Relaxed structures: Fm-3m Ag(111) on C2/c Al2Ge2O7(11-1)

14 cells of Ag(111) on 2 of Al2Ge2O7(11-1), with [2-1-1] along [101]; the film is strained by +0.9% and −2.2% in the plane and +0.7% along its normal. The learned potential PET-MAD placed the film on the substrate, for up to three pairs of terminations. DFT then relaxed up to 6 Å on each side of the interface, with the rest of the substrate held and the rest of the film rigid, and the same atoms of each slab alone.

The interface (Ag70Al32Ge32O112), relaxed in r2SCAN+rVV10:
246
Lattice="-2.5195 9.4979 0 -10.4957 0 0 0 0 44.8" pbc="T T F"
O -9.306 3.184 6.984
O -4.058 3.184 6.984
O -10.885 8.17 6.982
O -5.637 8.17 6.982
O -6.202 0.907 7.095
O -0.954 0.907 7.095
O -7.34 5.635 7.176
O -2.092 5.635 7.176
Al -8.706 4.681 7.719
Al -3.458 4.681 7.719
Al -7.582 0.036 7.809
Al -2.334 0.036 7.809
Ge -10.264 1.966 7.803
Ge -5.016 1.966 7.803
Ge -11.419 6.751 7.839
Ge -6.171 6.751 7.839
O -10.004 5.766 8.442
O -4.757 5.766 8.442
O -8.981 1.031 8.79
O -3.733 1.031 8.79
O -11.262 2.93 8.828
O -6.014 2.93 8.828
O -9.498 8.814 9.233
O -4.25 8.814 9.233
O -12.046 7.374 9.362
O -6.799 7.374 9.362
O -8.43 4.198 9.464
O -3.182 4.198 9.464
Ge -8.213 8.072 10.028
Ge -2.966 8.072 10.028
Ge -6.938 3.519 10.14
Ge -1.69 3.519 10.14
Al -9.662 5.262 10.32
Al -4.414 5.262 10.32
Al -8.902 0.973 10.748
Al -3.655 0.973 10.748
O -11.244 4.754 10.827
O -5.996 4.754 10.827
O -8.968 6.794 10.972
O -3.72 6.794 10.972
O -7.407 2.079 11.056
O -2.159 2.079 11.056
O -12.909 9.399 11.061
O -7.661 9.399 11.061
O -10.01 2.108 11.781
O -4.763 2.108 11.781
O -10.352 9.383 11.801
O -5.104 9.383 11.801
Al -6.289 0.96 12.037
Al -1.041 0.96 12.037
O -8.827 4.67 12.003
O -3.579 4.67 12.003
O -11.873 6.946 12.341
O -6.626 6.946 12.341
Al -8.202 6.269 12.61
Al -2.954 6.269 12.61
Ge -9.579 3.382 12.961
Ge -4.331 3.382 12.961
Ge -10.826 8.135 12.973
Ge -5.578 8.135 12.973
O -11.113 3.981 13.539
O -5.865 3.981 13.539
O -9.353 7.334 13.537
O -4.105 7.334 13.537
O -6.22 0.72 13.755
O -0.972 0.72 13.755
O -8.546 2.745 14.161
O -3.299 2.745 14.161
O -7.933 5.629 14.379
O -2.685 5.629 14.379
O -11.421 8.982 14.377
O -6.173 8.982 14.377
Ge -11.708 4.828 14.943
Ge -6.46 4.828 14.943
Ge -10.435 0.083 14.955
Ge -5.187 0.083 14.955
Al -9.084 6.694 15.306
Al -3.836 6.694 15.306
O -10.66 6.018 15.575
O -5.412 6.018 15.575
Al -8.477 2.505 15.88
Al -3.229 2.505 15.88
O -8.459 8.293 15.913
O -3.211 8.293 15.913
O -10.004 1.388 16.067
O -4.756 1.388 16.067
O -6.942 3.612 16.14
O -1.694 3.612 16.14
O -7.387 1.361 16.783
O -2.139 1.361 16.783
O -9.572 3.585 16.856
O -4.325 3.585 16.856
Al -11.099 2.468 17.044
Al -5.851 2.468 17.044
O -8.389 6.178 17.01
O -3.141 6.178 17.01
O -11.436 8.454 17.348
O -6.188 8.454 17.348
Al -7.764 7.778 17.617
Al -2.516 7.778 17.617
Ge -7.868 0.145 17.98
Ge -2.62 0.145 17.98
Ge -9.141 4.891 17.968
Ge -3.893 4.891 17.968
O -10.675 5.489 18.546
O -5.427 5.489 18.546
O -8.915 8.843 18.544
O -3.668 8.843 18.544
O -11.03 2.228 18.762
O -5.782 2.228 18.762
O -8.109 4.253 19.169
O -2.861 4.253 19.169
O -8.464 0.993 19.384
O -3.216 0.993 19.384
O -7.495 7.137 19.386
O -2.247 7.137 19.386
Ge -9.998 1.591 19.962
Ge -4.75 1.591 19.962
Ge -11.27 6.336 19.951
Ge -6.022 6.336 19.951
Al -8.646 8.202 20.314
Al -3.398 8.202 20.314
O -10.222 7.526 20.583
O -4.975 7.526 20.583
O -5.515 0.306 20.905
O -0.266 0.307 20.902
Al -8.044 4.041 20.894
Al -2.795 4.042 20.892
O -9.57 2.897 21.087
O -4.324 2.897 21.088
O -11.739 5.122 21.157
O -6.493 5.123 21.157
O -6.967 2.907 21.843
O -1.718 2.902 21.831
O -9.143 5.109 21.886
O -3.9 5.115 21.873
O -7.968 7.687 22.037
O -2.719 7.69 22.021
Al -10.652 3.969 22.102
Al -5.405 3.971 22.101
O -8.469 0.418 22.189
O -3.23 0.419 22.192
Al -12.537 9.26 22.598
Al -7.296 9.262 22.607
Ge -7.48 1.598 22.902
Ge -2.231 1.596 22.893
Ge -8.826 6.456 22.978
Ge -3.606 6.476 22.951
O -0.755 0.795 23.449
O -5.136 7.145 23.44
O -5.999 0.81 23.463
O -10.363 7.12 23.462
O -10.494 3.747 23.832
O -5.232 3.775 23.833
O -7.903 5.961 24.312
O -2.672 6.017 24.288
O -8.081 2.192 24.41
O -2.822 2.202 24.399
O -12.2 8.807 24.463
O -6.962 8.809 24.477
Ge -4.228 3.052 25.044
Ge -10.837 7.795 25.009
Ge -5.601 7.789 25.006
Ge -9.501 3.022 25.051
Al -5.745 0.346 25.194
Al -0.505 0.322 25.174
O -9.601 8.828 25.711
O -4.362 8.823 25.708
O -10.402 1.777 25.947
O -5.123 1.811 25.948
Al -2.418 5.627 25.944
Al -7.649 5.568 25.98
O -3.432 4.18 26.132
O -6.101 6.53 26.11
O -11.38 6.554 26.122
O -8.741 4.149 26.163
Ag -2.205 0.091 28.35
Ag -2.696 7.542 28.316
Ag -9.874 0.769 28.363
Ag -7.065 1.461 28.415
Ag -4.261 2.106 28.387
Ag -1.428 2.805 28.376
Ag -9.09 3.507 28.442
Ag -6.309 4.179 28.441
Ag -11.14 5.524 28.427
Ag -5.504 6.875 28.41
Ag -10.341 8.267 28.388
Ag -7.539 8.903 28.433
Ag -3.463 4.863 28.468
Ag -8.327 6.24 28.462
Ag -3.776 0.502 30.727
Ag -0.976 1.177 30.716
Ag -8.658 1.871 30.733
Ag -5.827 2.542 30.739
Ag -3.018 3.208 30.731
Ag -10.7 3.899 30.729
Ag -4.269 7.961 30.716
Ag -11.961 8.647 30.704
Ag -7.882 4.584 30.783
Ag -5.058 5.253 30.761
Ag -2.234 5.939 30.761
Ag -9.922 6.626 30.758
Ag -7.078 7.292 30.778
Ag -9.136 9.328 30.755
Ag -8.214 0.256 33.09
Ag -5.395 0.934 33.09
Ag -2.576 1.612 33.09
Ag -10.253 2.291 33.09
Ag -7.434 2.969 33.09
Ag -4.615 3.648 33.09
Ag -1.796 4.326 33.09
Ag -9.473 5.005 33.09
Ag -6.655 5.683 33.09
Ag -3.836 6.361 33.09
Ag -11.513 7.04 33.09
Ag -8.694 7.718 33.09
Ag -5.875 8.397 33.09
Ag -3.056 9.075 33.09
Ag -2.13 0.012 35.449
Ag -9.807 0.69 35.449
Ag -6.988 1.368 35.449
Ag -4.17 2.047 35.449
Ag -1.351 2.725 35.449
Ag -9.028 3.404 35.449
Ag -6.209 4.082 35.449
Ag -3.39 4.761 35.449
Ag -11.067 5.439 35.449
Ag -8.248 6.117 35.449
Ag -5.429 6.796 35.449
Ag -2.611 7.474 35.449
Ag -10.287 8.153 35.449
Ag -7.469 8.831 35.449
Ag -3.729 0.453 37.83
Ag -0.91 1.131 37.83
Ag -8.587 1.81 37.83
Ag -5.769 2.488 37.83
Ag -2.95 3.167 37.83
Ag -10.627 3.845 37.83
Ag -7.808 4.523 37.83
Ag -4.989 5.202 37.83
Ag -2.17 5.88 37.83
Ag -9.847 6.559 37.83
Ag -7.028 7.237 37.83
Ag -4.21 7.916 37.83
Ag -11.886 8.594 37.83
Ag -9.068 9.272 37.83

The strained slab of Fm-3m Ag(111) alone (Ag70), relaxed in r2SCAN+rVV10:
70
Lattice="-2.5195 9.4979 0 -10.4957 0 0 0 0 23.04" pbc="T T F"
Ag -2.168 0.092 6.821
Ag -9.845 0.77 6.822
Ag -7.026 1.449 6.822
Ag -4.207 2.127 6.822
Ag -1.388 2.805 6.822
Ag -9.065 3.484 6.822
Ag -6.246 4.163 6.822
Ag -3.427 4.841 6.822
Ag -11.105 5.519 6.822
Ag -8.285 6.197 6.822
Ag -5.467 6.877 6.822
Ag -2.648 7.555 6.822
Ag -10.325 8.233 6.821
Ag -7.507 8.912 6.822
Ag -3.758 0.515 9.173
Ag -0.94 1.193 9.172
Ag -8.617 1.871 9.173
Ag -5.798 2.55 9.173
Ag -2.979 3.228 9.172
Ag -10.656 3.907 9.172
Ag -7.837 4.585 9.173
Ag -5.019 5.263 9.173
Ag -2.2 5.942 9.173
Ag -9.876 6.62 9.172
Ag -7.058 7.299 9.172
Ag -4.239 7.977 9.172
Ag -11.916 8.655 9.172
Ag -9.097 9.334 9.172
Ag -8.167 0.268 11.52
Ag -5.349 0.947 11.52
Ag -2.53 1.625 11.52
Ag -10.207 2.304 11.52
Ag -7.388 2.982 11.52
Ag -4.569 3.66 11.52
Ag -1.75 4.339 11.52
Ag -9.427 5.017 11.52
Ag -6.608 5.696 11.52
Ag -3.79 6.374 11.52
Ag -11.466 7.053 11.52
Ag -8.648 7.731 11.52
Ag -5.829 8.409 11.52
Ag -3.01 9.088 11.52
Ag -2.084 0.024 13.878
Ag -9.761 0.703 13.878
Ag -6.942 1.381 13.878
Ag -4.123 2.06 13.878
Ag -1.305 2.738 13.878
Ag -8.982 3.417 13.878
Ag -6.163 4.095 13.878
Ag -3.344 4.773 13.878
Ag -11.021 5.452 13.878
Ag -8.202 6.13 13.878
Ag -5.383 6.809 13.878
Ag -2.564 7.487 13.878
Ag -10.241 8.165 13.878
Ag -7.423 8.844 13.878
Ag -3.683 0.466 16.26
Ag -0.864 1.144 16.26
Ag -8.541 1.823 16.26
Ag -5.722 2.501 16.26
Ag -2.904 3.179 16.26
Ag -10.58 3.858 16.26
Ag -7.762 4.536 16.26
Ag -4.943 5.215 16.26
Ag -2.124 5.893 16.26
Ag -9.801 6.572 16.26
Ag -6.982 7.25 16.26
Ag -4.163 7.928 16.26
Ag -11.84 8.607 16.26
Ag -9.021 9.285 16.26
